Relaxed surfaces of ThCa26C27Se9 (P3m1)

Miller indices refer to the conventional cell with roughly a = 12.2 Å, c = 9.3 Å. A slab's termination, or an adsorbate's site, needn't be the most stable one. Unless it was free, the lattice is the bulk crystal's, which may come from another functional.

A (10-10) slab (27 C, 26 Ca, 9 Se and 1 Th atoms), relaxed in r2SCAN with the first 27 atoms held:
63
Lattice="9.2508 0 0 0 12.2111 0 0 0 26.2475" pbc="T T F"
Se 4.629 2.029 11.358
Ca 9.229 2.034 11.355
Ca 0.003 6.106 11.368
Se 4.602 6.106 11.377
Se 4.629 10.182 11.358
Ca 9.229 10.177 11.355
Ca 2.798 0 12.529
Ca 6.439 0 12.529
Ca 2.805 4.026 12.526
Ca 6.438 4.068 12.521
Ca 6.438 8.143 12.521
Ca 2.805 8.185 12.526
C 1.328 2.022 13.697
C 7.916 2.03 13.701
C 9.248 2.018 13.695
C 0.026 6.106 13.744
C 7.949 6.106 13.688
C 1.328 10.189 13.697
C 7.916 10.181 13.701
C 9.248 10.193 13.695
C 1.363 6.106 13.868
Se 4.629 0 14.872
Ca 9.229 0 14.878
Ca 9.221 4.042 14.863
Se 4.628 4.087 14.889
Se 4.628 8.124 14.889
Ca 9.221 8.169 14.863
Se 4.616 0 8.002
Se 4.602 4.072 8.008
Se 4.602 8.139 8.008
Ca 2.848 2.028 9.079
Ca 6.382 2.04 9.063
Ca 2.846 6.106 9.089
Ca 6.377 6.106 9.082
Ca 2.848 10.184 9.079
Ca 6.382 10.171 9.063
C 9.246 0 10.119
C 9.239 4.078 10.153
C 9.239 8.133 10.153
C 1.317 0 10.291
C 7.923 0 10.289
C 7.915 4.085 10.299
C 7.915 8.126 10.299
C 1.309 4.076 10.353
C 1.309 8.135 10.353
Ca 2.656 1.994 15.908
Ca 6.559 2.001 15.888
Ca 6.601 6.106 15.921
Ca 2.656 10.217 15.908
Ca 6.559 10.21 15.888
Th 2.668 6.106 15.966
C 1.368 4.308 17.046
C 1.368 7.903 17.046
C 1.328 0 17.096
C 0.013 0 17.187
C 7.921 0 17.184
C 7.997 3.888 17.151
C 0.067 4.032 17.185
C 0.067 8.179 17.185
C 7.997 8.323 17.151
Ca 0.006 6.106 18.448
Ca 8.93 1.962 18.549
Ca 8.93 10.249 18.549

A (20-21) slab (81 C, 78 Ca, 27 Se and 3 Th atoms), relaxed in r2SCAN with the first 80 atoms held:
189
Lattice="12.2111 0 0 6.1055 21.3106 0 0 0 29.7934" pbc="T T F"
Se 10.193 20.659 12.033
Se 14.23 20.659 12.033
Th 12.211 18.449 12.112
Ca 8.115 18.516 12.108
Ca 16.307 18.516 12.108
Ca 6.106 11.85 12.401
Ca 10.17 11.869 12.417
Ca 14.252 11.869 12.417
C 6.106 16.628 12.416
C 10.318 16.704 12.374
C 14.104 16.704 12.374
C 2.03 2.793 12.633
C 6.106 2.828 12.638
C 10.181 2.793 12.633
Ca 8.153 14.903 12.784
Ca 12.211 14.854 12.802
Ca 16.269 14.903 12.784
C 2.018 3.952 13.289
C 6.106 3.952 13.346
C 10.193 3.952 13.289
Se 6.106 9.1 13.561
Se 10.182 9.133 13.558
Se 14.24 9.133 13.558
Ca 4.026 6.97 13.667
Ca 8.185 6.97 13.667
Ca 12.211 6.962 13.667
Ca 2.027 0.34 13.945
Ca 10.184 0.34 13.945
Ca 6.106 0.425 13.991
C 2.022 5.106 13.951
C 10.189 5.106 13.951
C 6.106 5.052 14.117
C 4.082 12.57 14.157
C 8.129 12.57 14.157
C 12.211 12.569 14.172
Ca 4.042 3.349 14.289
Ca 8.169 3.349 14.289
Ca 12.211 3.348 14.307
C 4.074 13.72 14.821
C 8.137 13.72 14.821
C 12.211 13.718 14.844
Se 8.16 18.898 15.062
Se 12.211 18.924 15.068
Se 16.262 18.898 15.062
Ca 10.195 16.729 15.236
Ca 14.227 16.729 15.236
Ca 6.106 16.759 15.206
Ca 4.068 10.126 15.466
Ca 8.143 10.126 15.466
Ca 12.211 10.123 15.473
C 8.147 14.873 15.486
C 12.211 14.876 15.5
C 16.275 14.873 15.486
C 12.211 1.03 15.705
C 4.056 1.066 15.72
C 8.155 1.066 15.72
Ca 10.177 13.128 15.838
Ca 14.245 13.128 15.838
Ca 6.106 13.143 15.863
C 4.105 2.233 16.354
C 8.106 2.233 16.354
C 12.211 2.187 16.356
Se 4.087 7.38 16.624
Se 8.124 7.38 16.624
Se 12.211 7.389 16.609
Ca 2.01 5.237 16.699
Th 6.106 5.17 16.703
Ca 10.201 5.237 16.699
C 12.211 3.349 17.006
C 4.212 3.425 16.964
C 7.999 3.425 16.964
Ca 6.106 19.882 16.991
Ca 10.17 19.9 17.008
Ca 14.252 19.9 17.008
C 10.181 10.824 17.224
C 14.241 10.824 17.224
C 6.106 10.859 17.229
Ca 2.047 1.624 17.374
Ca 6.106 1.575 17.393
Ca 10.164 1.624 17.374
Ca 2.042 3.819 8.271
Ca 6.106 3.801 8.28
Ca 10.17 3.819 8.271
C 8.093 15.97 8.595
C 16.329 15.97 8.595
C 12.211 16.074 8.69
C 8.101 17.278 8.722
C 16.322 17.278 8.722
Se 2.036 1.145 8.913
Se 6.106 1.12 8.913
Se 10.175 1.145 8.913
C 12.211 17.331 9.014
Ca 6.106 20.132 9.095
Ca 10.112 20.162 9.131
Ca 14.31 20.162 9.131
C 8.147 18.52 9.253
C 16.275 18.52 9.253
C 4.073 4.59 9.539
C 8.138 4.59 9.539
C 12.211 4.618 9.502
Ca 4.122 13.758 9.557
Ca 8.089 13.758 9.557
Ca 12.211 13.779 9.588
Ca 6.106 16.707 9.74
Ca 10.09 16.67 9.676
Ca 14.333 16.67 9.676
C 12.211 18.54 9.656
C 4.074 5.811 10.104
C 8.137 5.811 10.104
C 12.211 5.843 10.06
Se 4.067 10.905 10.382
Se 8.144 10.905 10.382
Se 12.211 10.941 10.386
Ca 6.106 8.734 10.706
Ca 10.181 8.753 10.695
Ca 14.241 8.753 10.695
Ca 12.211 2.05 10.9
Ca 4.065 2.076 10.896
Ca 8.146 2.076 10.896
C 4.074 6.86 10.914
C 8.137 6.86 10.914
C 12.211 6.895 10.865
C 6.106 14.253 11.222
C 10.162 14.312 11.22
C 14.26 14.312 11.22
Ca 2.02 5.231 11.276
Ca 6.106 5.222 11.308
Ca 10.191 5.231 11.276
C 6.106 15.456 11.787
C 10.212 15.514 11.774
C 14.211 15.514 11.774
Se 6.106 20.674 12.039
C 6.106 11.976 17.937
C 10.205 11.984 17.877
C 14.218 11.984 17.877
Se 6.106 17.121 18.096
Se 10.191 17.164 18.1
Se 14.232 17.164 18.1
Ca 12.211 14.939 18.318
Ca 8.221 14.994 18.252
Ca 16.202 14.994 18.252
Ca 10.219 8.439 18.409
Ca 14.204 8.439 18.409
C 10.185 13.143 18.506
C 14.237 13.143 18.506
C 6.106 13.112 18.643
Ca 6.106 8.285 18.776
C 8.134 20.534 18.849
C 16.289 20.534 18.849
Ca 4.031 11.33 18.888
Ca 8.18 11.33 18.888
C 12.211 20.522 18.86
Ca 12.211 11.286 18.98
C 2.051 0.438 19.39
C 6.106 0.414 19.43
C 10.16 0.438 19.39
Se 6.106 5.545 19.619
Ca 4.069 3.512 19.715
Ca 8.142 3.512 19.715
Ca 12.211 3.602 19.657
Se 2.064 5.66 19.77
Se 10.147 5.66 19.77
C 2.07 1.668 19.907
C 10.141 1.668 19.907
Ca 8.131 18.122 19.924
Ca 16.291 18.122 19.924
C 6.106 1.635 19.97
Ca 12.211 18.053 19.99
C 12.211 9.017 20.375
C 3.867 9.227 20.386
C 8.344 9.227 20.386
Ca 4.072 0.036 20.7
Ca 8.139 0.036 20.7
Ca 12.211 0.065 20.652
C 3.976 10.386 21.036
C 8.235 10.386 21.036
C 12.211 10.212 21.077
Se 8.172 15.387 21.132
Se 12.211 15.362 21.144
Se 16.25 15.387 21.132
Ca 10.259 13.276 21.248
Ca 14.163 13.276 21.248
Th 6.106 13.373 21.183
C 12.211 11.464 21.432
C 4.361 11.594 21.445
C 7.85 11.594 21.445
Ca 10.238 8.036 21.451
Ca 14.184 8.036 21.451
Ca 6.106 9.799 21.975

A (02-21) slab (81 C, 78 Ca, 27 Se and 3 Th atoms), relaxed in r2SCAN with the first 78 atoms held:
189
Lattice="12.2111 0 0 -6.1055 21.3106 0 0 0 29.813" pbc="T T F"
Ca 6.106 11.972 12.401
C 6.106 2.882 12.468
Ca -2.047 11.981 12.452
Ca 2.047 11.981 12.452
C 2.022 2.767 12.6
C 10.189 2.767 12.6
C 0 10.241 12.787
C 4.056 10.272 12.811
C 8.155 10.272 12.811
Ca -4.089 15.02 12.781
Ca 0 15.01 12.822
Ca 4.089 15.02 12.781
Ca -2.027 8.374 13.087
Ca 2.027 8.374 13.087
Ca 6.106 8.457 13.136
Se 0 6.216 13.217
Se 4.087 6.223 13.202
Se 8.124 6.223 13.202
C 0 11.389 13.455
C 4.105 11.411 13.495
C 8.106 11.411 13.495
Ca 2.034 0.432 13.963
Ca 10.177 0.432 13.963
Ca 6.106 0.461 13.964
C 0 12.539 14.125
C 4.212 12.541 14.212
C 7.999 12.541 14.212
Ca 0 3.464 14.343
Ca 4.026 3.468 14.35
Ca 8.185 3.468 14.35
C -2.023 20.011 14.335
C 2.023 20.011 14.335
C 6.106 20.023 14.327
Ca 0 18.133 14.607
Ca -4.065 18.156 14.614
Ca 4.065 18.156 14.614
Se -2.054 15.971 14.738
Se 2.054 15.971 14.738
Se 6.106 15.99 14.758
C -2.032 21.167 14.99
C 2.032 21.167 14.99
C 6.106 21.186 14.976
Ca 0 10.212 15.495
Ca 4.042 10.198 15.504
Ca 8.169 10.198 15.504
C 0 1.028 15.641
C 4.064 1.014 15.645
C 8.147 1.014 15.645
Th 6.106 13.201 15.848
C -2.03 8.489 15.865
C 2.03 8.489 15.865
C 6.106 8.51 15.893
Ca -2.01 13.232 15.908
Ca 2.01 13.232 15.908
Ca 0 6.624 16.15
Se 6.106 4.458 16.239
Ca 4.068 6.62 16.156
Ca 8.143 6.62 16.156
Se 2.029 4.472 16.268
Se 10.182 4.472 16.268
C -2.018 9.642 16.532
C 2.018 9.642 16.532
C 6.106 9.691 16.503
Ca -2.047 20.012 17.043
Ca 2.047 20.012 17.043
Ca 6.106 20.003 16.991
C 6.106 10.914 17.059
C -2.022 10.798 17.19
C 2.022 10.798 17.19
Ca 2.016 1.741 17.372
Ca 6.106 1.73 17.412
Ca 10.195 1.741 17.372
C -4.056 18.303 17.402
C 0 18.272 17.378
C 4.056 18.303 17.402
Ca -2.027 16.405 17.677
Ca 2.027 16.405 17.677
Ca 6.106 16.488 17.727
Ca 1.878 3.684 7.527
Ca 10.333 3.684 7.527
Ca 6.106 3.731 7.827
C 0 2.029 8.178
C 3.79 2.266 8.184
C 8.421 2.266 8.184
Ca 1.957 0.145 8.588
Ca 10.255 0.145 8.588
Se 6.106 19.43 8.698
Se -2.096 19.468 8.716
Se 2.096 19.468 8.716
Ca 0 21.228 8.657
C 0 3.172 8.861
C 3.982 3.388 8.861
C 8.229 3.388 8.861
Ca 4.075 13.513 9.102
Ca 8.136 13.513 9.102
Ca 0 13.504 9.185
C 0 4.318 9.523
C 4.353 4.404 9.644
C 7.858 4.404 9.644
C 6.106 12 9.844
C -2.074 12.007 9.891
C 2.074 12.007 9.891
Ca -2.037 16.812 9.924
Ca 2.037 16.812 9.924
Ca 6.106 16.824 9.89
Ca 4.034 10.04 10.132
Ca 8.177 10.04 10.132
Se -2.059 8.067 10.182
Se 2.059 8.067 10.182
Se 6.106 8.071 10.229
Ca 0 9.974 10.166
C -2.064 13.218 10.447
C 2.064 13.218 10.447
C 6.106 13.21 10.404
Ca 4.043 2.099 10.822
Ca 8.168 2.099 10.822
Ca 0 2.198 10.964
C -2.046 14.413 11.029
C 2.046 14.413 11.029
C 6.106 14.403 10.993
Ca 1.965 5.341 11.064
Th 6.106 5.298 11.112
Ca 10.246 5.341 11.064
C 2.046 0.44 11.32
C 10.165 0.44 11.32
C 6.106 0.492 11.309
Ca 6.106 19.934 11.531
Ca -2.077 19.909 11.566
Ca 2.077 19.909 11.566
Se 0 17.768 11.738
Se -4.086 17.744 11.756
Se 4.086 17.744 11.756
C 6.106 1.682 11.904
C 2.043 1.61 11.956
C 10.168 1.61 11.956
Se 0 14.234 17.795
Se 4.097 14.256 17.781
Se 8.115 14.256 17.781
C 0 19.431 18.023
C -4.11 19.435 18.08
C 4.11 19.435 18.08
Ca -2.019 8.355 18.534
Ca 2.019 8.355 18.534
Ca 6.106 8.357 18.52
C 0 20.629 18.607
C -4.215 20.619 18.719
C 4.215 20.619 18.719
C 4.075 6.704 18.945
C 8.136 6.704 18.945
Ca 0 11.521 18.919
Ca 4.022 11.5 18.927
Ca 8.189 11.5 18.927
C 0 6.696 18.961
Ca 6.106 4.833 19.112
Ca 2.066 4.87 19.123
Ca 10.145 4.87 19.123
Se 4.051 2.653 19.441
Se 8.16 2.653 19.441
Se 0 2.695 19.48
C 4.071 7.782 19.714
C 8.14 7.782 19.714
C 0 7.755 19.756
Ca -4.003 18.162 20.103
Ca 0 18.168 20.064
Ca 4.003 18.162 20.103
C 4.073 9.023 20.235
C 8.138 9.023 20.235
C 0 8.985 20.303
Ca -1.976 21.122 20.271
Ca 1.976 21.122 20.271
Th 6.106 21.105 20.271
C 6.106 16.366 20.532
C -2.051 16.347 20.552
C 2.051 16.347 20.552
Ca -4.005 14.699 20.72
Ca 0 14.74 20.71
Ca 4.005 14.699 20.72
Se -2.032 12.434 20.916
Se 2.032 12.434 20.916
Se 6.106 12.456 20.864
C 6.106 17.601 20.958
C -2.008 17.592 21.069
C 2.008 17.592 21.069
C 6.106 18.949 21.058
C -2.008 18.902 21.186
C 2.008 18.902 21.186
Ca 6.106 9.782 21.542
Ca -2.042 9.751 21.56
Ca 2.042 9.751 21.56

A (11-20) slab (54 C, 52 Ca, 18 Se and 2 Th atoms), relaxed in r2SCAN with the first 42 atoms held:
126
Lattice="9.2508 0 0 0 21.1502 0 0 0 25.8852" pbc="T T F"
C 1.363 1.093 11.783
C 0.026 1.155 11.89
C 7.949 1.183 11.939
Ca 6.438 3.531 11.931
Ca 2.805 3.566 11.906
Se 4.629 5.879 11.919
Ca 9.229 5.876 11.924
C 1.328 8.218 11.912
C 7.916 8.222 11.92
C 9.248 8.215 11.908
Ca 2.805 10.538 11.899
Ca 6.438 10.577 11.917
Ca 0.003 12.918 11.937
Se 4.602 12.914 11.944
C 1.318 15.279 11.932
C 7.91 15.268 11.913
C 9.238 15.273 11.922
Ca 6.438 17.617 11.927
Se 4.628 19.985 11.908
Ca 2.805 17.621 11.97
Ca 9.221 19.959 11.954
Ca 0.003 2.343 13.948
Se 4.602 2.339 13.941
Ca 2.805 7.046 13.916
Ca 9.221 9.384 13.931
C 7.949 11.758 13.946
Ca 6.438 0.002 13.968
C 1.318 4.704 13.954
C 7.91 4.693 13.972
C 9.238 4.698 13.964
Ca 6.438 7.042 13.958
Se 4.628 9.41 13.977
C 0.026 11.73 13.995
Ca 2.805 14.141 13.979
Ca 6.438 14.106 13.954
Se 4.629 16.454 13.966
Ca 9.229 16.451 13.961
C 1.328 18.793 13.973
C 7.916 18.797 13.966
C 9.248 18.791 13.977
Ca 2.805 21.113 13.986
C 1.363 11.668 14.102
Ca 9.191 20.211 7.646
Se 4.569 5.581 7.671
Ca 0.005 6.26 7.679
Se 4.609 12.645 7.678
Ca 9.191 13.314 7.741
C 9.235 8.566 7.839
Se 4.577 19.773 7.786
C 0.025 1.424 7.908
C 9.221 15.602 7.873
C 7.97 1.435 7.972
Ca 6.49 3.504 8.05
C 7.92 8.445 8.012
C 1.3 8.459 8.022
C 7.908 15.49 8.048
Ca 2.705 17.514 8.038
Ca 2.703 3.482 8.107
Ca 2.766 10.485 8.145
Ca 6.462 10.489 8.124
C 1.283 15.467 8.055
Ca 6.496 17.55 8.073
C 1.325 1.192 8.219
C 9.228 4.841 9.731
Ca 2.791 7.025 9.69
Ca 6.427 7.013 9.667
C 7.932 11.877 9.741
Ca 2.805 14.072 9.711
Ca 6.406 14.084 9.712
Th 2.744 21.122 9.713
Ca 6.497 21.116 9.714
C 1.304 4.799 9.776
C 7.901 4.811 9.754
C 1.334 11.828 9.835
C 0.01 11.869 9.752
C 0.009 18.945 9.772
C 7.939 18.912 9.76
C 1.344 18.976 9.786
Se 4.643 2.282 9.884
Se 4.628 9.306 9.94
Ca 9.223 9.473 9.948
Se 4.598 16.409 9.888
Ca 9.187 2.473 9.969
Ca 9.247 16.536 9.969
Ca 9.247 5.961 15.916
Ca 9.187 13.048 15.917
Se 4.628 19.881 15.945
Ca 9.223 20.048 15.937
C 1.334 1.253 16.05
Se 4.598 5.834 15.997
Se 4.643 12.857 16.001
C 0.01 1.294 16.134
C 7.932 1.302 16.144
C 7.939 8.337 16.125
C 0.009 8.37 16.113
C 1.344 8.401 16.099
C 1.304 15.374 16.109
C 7.901 15.386 16.131
Ca 2.805 3.497 16.175
Ca 6.406 3.509 16.174
Th 2.744 10.546 16.172
Ca 6.497 10.541 16.172
C 9.228 15.416 16.154
Ca 2.791 17.6 16.195
Ca 6.427 17.588 16.218
C 1.325 11.767 17.666
Ca 2.766 21.06 17.74
C 1.283 4.892 17.83
C 7.908 4.915 17.838
Ca 2.705 6.939 17.847
Ca 6.496 6.975 17.812
Ca 2.703 14.057 17.778
Ca 6.49 14.08 17.835
Ca 6.462 21.064 17.761
C 7.97 12.01 17.914
C 1.3 19.034 17.864
C 7.92 19.02 17.874
C 9.221 5.027 18.012
C 0.025 11.999 17.977
C 9.235 19.141 18.046
Ca 9.191 2.739 18.145
Se 4.577 9.198 18.099
Se 4.609 2.07 18.207
Ca 9.191 9.636 18.239
Se 4.569 16.156 18.214
Ca 0.005 16.835 18.206

A (11-21) slab (81 C, 78 Ca, 27 Se and 3 Th atoms), relaxed in r2SCAN with the first 83 atoms held:
189
Lattice="15.3195 0 0 0.7195 15.3026 0 0 0 30.7904" pbc="T T F"
Ca 2.261 2.16 12.093
Ca 12.724 7.257 12.085
Ca 7.85 12.369 12.082
C 4.9 6.186 12.57
C 9.621 1.065 12.669
C 15.229 11.271 12.659
Se 11.594 4.597 12.774
Se 6.772 9.683 12.789
Se 1.897 14.792 12.789
C 4.78 1.308 12.906
C 15.229 6.4 12.908
C 10.386 11.545 12.907
Ca 8.887 3.602 13.52
Ca 4.015 8.759 13.467
Ca 14.524 13.806 13.462
Ca 7.194 0.369 13.625
C 5.584 2.067 13.649
Ca 2.353 5.484 13.628
C 0.712 7.172 13.632
Ca 12.799 10.565 13.596
C 11.188 12.271 13.68
Ca 14.326 3.924 13.772
Ca 9.532 9.094 13.839
Ca 4.608 14.14 13.786
C 6.388 2.836 14.378
C 1.515 7.947 14.357
Se 13.232 1.241 14.489
Se 8.381 6.385 14.473
Se 3.515 11.478 14.482
C 11.995 12.955 14.506
C 1.522 3.096 14.596
C 12.02 8.197 14.618
C 7.118 13.296 14.6
Ca 0.811 10.513 15.144
Ca 10.489 0.319 15.198
Ca 5.673 5.362 15.203
Ca 3.951 2.145 15.323
C 2.331 3.854 15.328
Ca 14.409 7.271 15.337
C 12.782 9.003 15.349
Ca 9.509 12.366 15.318
C 7.913 14.072 15.333
Ca 0.645 0.618 15.478
Ca 11.101 5.708 15.486
Ca 6.223 10.817 15.489
C 3.143 4.612 16.061
C 13.505 9.863 16.086
C 8.719 14.836 16.066
Se 9.998 3.048 16.191
Se 5.136 8.133 16.155
Se 15.576 13.25 16.2
C 13.617 4.862 16.285
C 8.752 9.986 16.328
C 3.882 15.067 16.294
Th 12.832 12.243 16.849
Ca 7.276 2.07 16.876
Ca 2.42 7.181 16.886
C 3.976 0.532 17.018
Ca 0.721 3.927 17.046
C 14.412 5.627 17.024
Ca 11.154 8.995 17.041
C 9.593 10.749 17.019
Ca 6.292 14.124 17.021
Ca 12.717 2.396 17.178
Ca 7.847 7.49 17.189
Ca 2.991 12.587 17.181
C 10.486 11.516 17.666
C 4.776 1.298 17.754
C 15.207 6.394 17.765
Se 6.764 4.819 17.885
Se 1.861 9.926 17.87
Se 12.358 15.012 17.884
C 15.253 1.572 18.003
C 10.366 6.638 18.001
C 5.496 11.73 18.003
Ca 4.071 3.833 18.557
Ca 14.473 8.932 18.616
Ca 9.601 14.089 18.563
Ca 2.346 0.592 18.692
Ca 12.781 5.698 18.721
C 11.171 7.396 18.745
Ca 7.939 10.813 18.724
C 6.298 12.502 18.728
Ca 7.523 4.692 8.172
Ca 2.49 9.948 8.173
Ca 12.967 14.967 8.203
C 15.66 10.877 8.323
C 10.118 0.628 8.356
C 5.419 5.738 8.513
Ca 13.303 3.418 8.623
Ca 8.474 8.498 8.56
Ca 3.588 13.639 8.621
C 10.729 1.733 8.724
C 0.976 11.962 8.712
Ca 14.598 8.787 8.933
Ca 4.222 3.64 8.953
C 6.021 6.807 8.954
Ca 9.745 13.849 8.965
Se 2.903 1.122 9.265
Se 13.306 6.215 9.255
Se 8.481 11.266 9.256
C 11.112 2.855 9.355
C 1.42 13.047 9.362
C 6.386 7.939 9.602
C 6.443 2.768 9.782
C 1.498 7.893 9.757
C 11.967 12.988 9.799
Ca 3.892 7.013 10
Ca 8.836 1.857 10.097
Ca 10.57 5.134 10.138
Ca 14.393 12.089 10.071
Ca 0.065 0.021 10.176
Ca 5.638 10.279 10.157
C 2.337 8.76 10.317
C 7.239 3.633 10.389
C 12.813 13.843 10.363
Ca 0.571 5.613 10.549
Ca 5.478 0.47 10.565
Ca 11.074 10.704 10.562
C 3.201 9.577 10.899
Se 14.921 2.884 10.98
C 7.997 4.52 11.028
Se 10.022 7.98 11.039
Se 5.187 13.08 10.996
C 13.661 14.67 10.955
C 3.152 4.692 11.226
C 13.591 9.741 11.217
C 8.723 14.818 11.231
Th 7.236 6.86 11.637
Ca 12.115 1.828 11.677
Ca 2.377 12.034 11.655
C 8.813 0.312 11.927
C 3.997 5.475 11.882
C 14.411 10.539 11.904
Ca 5.575 3.722 12.016
Ca 0.754 8.891 12.018
Ca 11.237 13.998 12.064
C 0.706 2.28 18.806
Ca 4.669 9.206 19.043
Ca 9.512 4.096 19.069
Ca 15.173 14.316 19.131
C 12.021 8.16 19.414
C 7.11 13.313 19.396
Se 13.984 11.703 19.542
Se 8.382 1.473 19.563
C 1.545 2.957 19.6
Se 3.488 6.541 19.561
C 6.975 8.176 19.739
C 11.864 3.038 19.842
C 2.249 13.395 19.859
C 7.939 8.963 20.189
Ca 5.639 0.497 20.316
C 12.744 3.927 20.291
Ca 0.672 5.626 20.349
Ca 6.348 5.822 20.45
Ca 11.173 10.621 20.397
C 3.045 14.304 20.416
Ca 11.136 0.691 20.48
Ca 1.535 10.87 20.488
Ca 14.399 2.302 20.592
Ca 9.613 7.311 20.553
Ca 4.723 12.534 20.579
C 8.885 9.73 20.699
C 13.659 4.729 20.8
C 3.806 15.218 21.004
Se 5.026 3.283 21.181
Se 10.604 13.451 21.162
Se 15.488 8.368 21.252
C 3.744 10.098 21.435
C 8.576 4.991 21.471
C 14.193 15.153 21.493
Th 2.351 2.361 21.92
C 4.891 10.583 21.942
Ca 7.888 12.908 21.942
C 14.544 0.396 22.03
Ca 12.749 7.709 21.968
Ca 2.755 7.809 22.037
Ca 7.596 2.713 22.089
C 9.682 5.487 22.053
Ca 13.12 12.853 22.129
C 5.989 11.26 22.235
C 0.336 1.085 22.353
C 10.774 6.162 22.384
Ca 7.155 9.311 22.406
Ca 11.862 4.191 22.483
Ca 1.942 14.224 22.499
Se 1.9 4.996 22.904
Se 6.654 0.177 22.966
Se 12.34 10.316 22.976
